Relaxed surfaces of Bi2OI4 (P-1)

Miller indices refer to the conventional cell with roughly a = 8.9 Å, b = 10.2 Å, c = 6.0 Å, alpha = 89.0°, beta = 71.0°, gamma = 74.0°. A slab's termination, or an adsorbate's site, needn't be the most stable one. Unless it was free, the lattice is the bulk crystal's, which may come from another functional.

A (100) slab (8 Bi, 16 I and 4 O atoms), relaxed in r2SCAN+rVV10:
28
Lattice="6.1061 0 0 0.0582 10.4374 0 0 0 30.1832" pbc="T T F"
I 3.066 5.809 7.158
I 6.13 8.342 9.042
I 3.033 1.095 9.051
Bi 3.074 8.151 9.329
I 6.108 4.14 9.763
Bi 3.063 4.375 9.837
O 3.067 6.414 10.629
O 3.076 8.855 11.439
Bi 3.023 0.493 12.121
I 6.081 0.679 12.205
Bi 3.07 7.129 12.751
I 3.053 3.751 12.853
I 6.119 6.88 13.275
I 3.077 9.588 14.795
I 6.107 3.199 15.388
I 3.066 5.907 16.908
I 6.132 9.036 17.33
Bi 6.115 5.658 17.432
I 3.046 1.671 17.978
Bi 6.104 1.856 18.063
O 6.109 3.932 18.744
O 6.118 6.373 19.554
Bi 6.122 8.412 20.347
I 3.077 8.647 20.42
Bi 6.111 4.636 20.854
I 6.094 1.255 21.132
I 3.054 4.445 21.141
I 6.119 6.978 23.025

A (210) slab (12 Bi, 24 I and 6 O atoms), relaxed in r2SCAN+rVV10:
42
Lattice="6.1061 0 0 -2.967 19.9243 0 0 0 29.6822" pbc="T T F"
I -0.047 13.869 7.172
I -0.038 7.95 7.806
I 3.011 11.038 8.46
Bi -0.043 11.035 8.746
I 3.007 14.978 10.023
Bi -0.039 14.665 10.096
O -0.041 12.563 10.4
O -0.039 10.014 10.694
Bi -0.035 7.842 10.83
I 3.016 7.564 10.877
I -0.056 4.515 11.485
I 3.086 18.378 12.138
Bi -0.035 11.514 12.329
I 3.001 1.56 12.67
I 3.025 11.497 12.895
Bi -0.055 1.513 13.08
I -0.028 14.577 13.13
I -0.025 8.499 13.865
Bi -0.061 5.211 14.503
I 2.992 5.403 14.484
O -0.059 3.037 14.703
O -0.062 0.476 14.979
I 0.027 18.034 15.198
Bi 3.079 18.226 15.18
I 3.043 14.939 15.817
Bi -0.066 2 16.603
I 3.046 8.86 16.553
I -0.007 11.94 16.788
I 2.984 1.953 17.012
Bi 3.054 11.923 17.354
I -0.068 5.059 17.544
I 3.074 18.922 18.198
I 0.002 15.874 18.805
Bi 3.053 15.595 18.852
O 3.057 13.423 18.988
O 3.059 10.874 19.283
Bi 3.057 8.772 19.586
I 0.011 8.459 19.659
Bi 3.062 12.402 20.937
I 0.007 12.399 21.222
I 3.056 15.487 21.877
I 3.065 9.568 22.51

A (1-10) slab (8 Bi, 16 I and 4 O atoms), relaxed in r2SCAN+rVV10:
28
Lattice="6.1061 0 0 3.1415 15.4593 0 0 0 28.4432" pbc="T T F"
I 6.162 9.317 7.372
I 3.101 6.384 8.568
Bi 6.157 6.641 8.915
I 3.116 10.388 10.287
Bi 6.166 10.146 10.424
O 6.162 7.955 10.582
I 6.147 4.602 11.073
I 6.182 13.14 11.9
I 3.085 2.647 12.615
O 6.167 9.584 12.568
Bi 6.16 7.401 12.777
I 3.1 6.934 13.078
I 3.159 15.437 13.978
Bi 3.075 0.138 14.213
Bi 6.17 11.003 14.23
I 3.121 11.164 14.465
I 6.146 4.207 15.365
Bi 3.086 3.74 15.667
I 6.16 8.495 15.828
O 3.078 1.557 15.875
I 6.204 13.461 16.544
I 3.099 6.539 17.371
O 3.083 3.187 17.861
Bi 3.079 0.995 18.019
I 6.129 0.753 18.156
Bi 3.088 4.5 19.529
I 6.144 4.758 19.875
I 3.083 1.825 21.071

A (110) slab (8 Bi, 16 I and 4 O atoms), relaxed in r2SCAN+rVV10:
28
Lattice="6.1061 0 0 -3.0251 11.2444 0 0 0 30.3158" pbc="T T F"
I -0.075 9.255 7.286
I 6.005 0.118 9.498
I 2.983 7.146 9.556
Bi -0.079 11.12 9.68
Bi -0.075 7.255 9.836
I -0.079 4.056 10.124
O -0.077 9.302 10.78
O -0.075 7.063 12.029
I 2.95 0.962 12.506
Bi -0.078 5.107 12.988
Bi -0.076 9.075 12.962
I 2.971 4.948 13.117
I 2.975 9.281 13.518
I -0.099 2.238 14.783
I -0.08 6.811 15.533
I -0.073 11.012 16.798
I 2.956 4.1 17.199
Bi -0.101 3.941 17.328
Bi 2.978 11.218 17.354
I 2.977 8.086 17.81
O -0.104 1.986 18.286
O 2.979 10.991 19.535
I -0.1 4.992 20.192
Bi -0.104 1.794 20.48
Bi 2.98 9.173 20.636
I 2.944 1.903 20.76
I -0.078 8.931 20.817
I 2.977 11.038 23.029

A (010) slab (8 Bi, 16 I and 4 O atoms), relaxed in r2SCAN+rVV10:
28
Lattice="6.1061 0 0 -3.0833 8.5892 0 0 0 31.4236" pbc="T T F"
I 2.973 3.409 6.891
Bi -0.08 3.364 7.308
I -0.077 0.393 7.693
I -0.091 6.369 7.793
O -0.086 3.362 9.433
I 2.977 1.054 10.688
Bi -0.089 5.144 10.717
Bi -0.079 1.519 10.753
I 2.963 5.65 10.765
O -0.082 3.334 11.994
I -0.076 0.302 13.718
I -0.091 6.341 13.872
Bi -0.083 3.263 14.181
I 2.969 3.289 14.365
I 2.963 6.54 17.059
Bi -0.092 6.565 17.242
I -0.083 3.488 17.552
I 2.985 0.937 17.705
O -0.093 6.494 19.43
I 6.038 0.185 20.736
I 2.969 4.178 20.659
Bi -0.085 4.685 20.706
Bi -0.096 8.309 20.67
O -0.089 6.466 21.991
I -0.084 3.459 23.631
I 2.986 0.845 23.731
Bi -0.094 6.464 24.116
I 2.958 6.419 24.533

A (120) slab (12 Bi, 24 I and 6 O atoms), relaxed in r2SCAN+rVV10:
42
Lattice="6.1061 0 0 -0.0023 17.0729 0 0 0 33.0096" pbc="T T F"
I 2.922 3.295 7.347
I 5.979 6.292 8.406
Bi 2.926 5.996 8.734
I 5.979 2.367 10.275
Bi 2.925 2.546 10.505
O 2.926 4.804 10.491
I 2.927 8.168 10.828
I 2.926 16.843 12.119
I 5.981 10.163 12.336
O 2.928 3.297 12.574
Bi 2.928 5.511 12.57
I 5.984 5.901 12.951
I 2.932 12.964 13.406
Bi 5.987 12.847 13.712
Bi 2.929 1.936 14.278
I 5.984 1.841 14.466
I 2.931 8.976 15.186
Bi 5.987 9.395 15.458
O 5.987 11.633 15.457
I 2.933 4.568 15.837
I 5.989 15.067 15.752
I 2.938 0.166 17.172
I 5.986 6.74 17.258
O 5.988 10.175 17.552
Bi 5.988 12.413 17.552
I 2.938 12.831 17.823
I 5.993 2.894 18.543
Bi 2.942 2.799 18.732
Bi 5.988 8.961 19.297
I 2.937 8.843 19.603
I 5.991 15.907 20.059
O 2.943 1.438 20.436
Bi 2.941 16.296 20.44
I 5.994 11.645 20.674
I 2.943 4.965 20.89
I 2.942 13.639 22.182
Bi 2.946 2.189 22.504
O 2.943 17.004 22.518
I 5.998 2.368 22.735
Bi 2.943 15.812 24.275
I 5.996 15.516 24.603
I 2.949 1.44 25.663

A (001) slab (12 Bi, 24 I and 6 O atoms), relaxed in r2SCAN+rVV10:
42
Lattice="9.1259 0 0 3.103 9.9656 0 0 0 30.8899" pbc="T T F"
I 10.96 6.702 6.912
I 0.634 0.565 7.54
I 4.198 3.415 7.962
I 7.1 7.271 8.651
Bi 5.198 0.534 8.964
Bi 6.828 3.986 9.397
O 6.822 1.814 9.568
Bi 10.064 7.002 9.575
O 9.975 9.205 9.592
Bi 8.58 0.486 10.13
I 9.734 3.748 10.381
I 3.652 7.575 10.805
I 3.609 0.656 11.37
I 5.721 4.4 11.979
I 9.078 7.311 12.895
I 8.171 1.124 13.56
I 2.224 4.152 14.125
I 5.219 7.977 14.628
Bi 3.316 1.26 14.833
Bi 4.962 4.692 15.323
O 4.994 2.499 15.414
O 8.109 9.893 15.476
Bi 8.141 7.701 15.566
Bi 6.684 1.167 16.056
I 7.883 4.415 16.262
I 10.879 8.241 16.765
I 1.829 1.303 17.33
I 4.025 5.082 17.995
I 7.381 7.992 18.911
I 6.391 1.77 19.52
I 9.451 4.817 20.084
I 3.368 8.645 20.509
Bi 1.419 1.941 20.759
O 3.177 0.613 21.322
O 3.128 3.188 21.298
Bi 3.038 5.391 21.315
Bi 6.275 8.407 21.493
Bi 4.802 1.893 21.926
I 6.002 5.121 22.239
I 8.904 8.978 22.927
I 9.366 1.862 23.35
I 2.142 5.69 23.978

A (011) slab (12 Bi, 24 I and 6 O atoms), relaxed in r2SCAN+rVV10 with the first 14 atoms held:
42
Lattice="9.1259 0 0 1.04 12.0181 0 0 0 29.0115" pbc="T T F"
I 2.188 8.438 11.969
Bi 4.953 9.417 12.61
I 8.422 5.372 12.808
I 7.865 9.632 13.584
O 4.999 7.579 13.81
Bi 3.31 6.229 13.969
I 6.002 1.96 14.119
I 3.998 11.045 14.892
Bi 6.69 6.776 15.042
O 5.001 5.426 15.201
I 2.135 3.373 15.427
I 1.578 7.633 16.204
Bi 5.047 3.588 16.402
I 7.812 4.568 17.043
I 4.076 4.867 7.209
I 7.85 2.773 7.322
Bi 6.871 6.018 8.03
I 0.571 6.445 8.871
I 9.258 10.968 9.184
Bi 5.374 2.998 9.41
I 5.738 8.229 9.499
O 6.712 4.715 9.713
Bi 8.641 3.671 10.315
I 4.254 0.049 10.534
O 7.005 2.291 10.696
I 3.537 4.379 11.443
Bi 7.258 0.263 11.522
I 0.827 1.372 12.179
I 9.172 11.633 16.832
Bi 1.702 0.724 17.489
I 6.463 8.626 17.569
O 2.995 10.714 18.316
I 4.706 0.938 18.478
Bi 1.359 9.334 18.696
O 3.287 8.291 19.299
I 4.261 4.777 19.512
Bi 4.625 10.007 19.601
I 0.741 2.037 19.828
I 9.428 6.56 20.141
Bi 3.129 6.988 20.981
I 2.15 10.232 21.69
I 5.923 8.138 21.803

A (001) slab (12 Bi, 24 I and 6 O atoms), relaxed in r2SCAN+rVV10 with the first 18 atoms held:
42
Lattice="9.1056 0 0 3.0709 9.9756 0 0 0 33.3315" pbc="T T F"
I 8.492 9.113 12.952
I 6.079 5.482 13.408
I 3.073 2.515 14.202
I 3.731 8.859 14.658
I 9.936 5.76 15.324
I 6.914 1.88 16.004
Bi 8.813 8.648 16.057
Bi 7.108 5.214 16.172
O 7.103 7.387 16.491
O 7.147 9.926 16.84
Bi 4.072 2.123 17.159
I 4.265 5.458 17.328
Bi 5.437 8.665 17.274
I 1.244 1.577 18.008
I 10.519 8.454 18.674
I 8.106 4.822 19.13
I 5.1 1.855 19.923
I 5.758 8.199 20.38
I 3.901 6.338 7.705
I 1.081 0.555 8.805
I 7.874 6.5 9.372
I 4.841 2.373 10.038
Bi 5.007 5.763 10.257
Bi 6.686 9.218 10.485
O 5.082 7.86 10.959
Bi 2.044 2.511 11.481
I 2.229 5.9 11.553
Bi 3.462 9.202 11.621
O 2.221 0.346 11.83
I 8.296 2.177 12.251
I 2.883 5.16 21.081
O 8.958 6.991 21.502
Bi 10.788 8.11 21.711
I 8.95 1.438 21.779
Bi 9.135 4.826 21.851
O 9.168 9.452 22.372
Bi 7.564 8.095 22.847
Bi 6.172 1.574 23.075
I 6.338 4.964 23.294
I 3.305 0.837 23.959
I 10.098 6.782 24.527
I 7.278 0.999 25.627
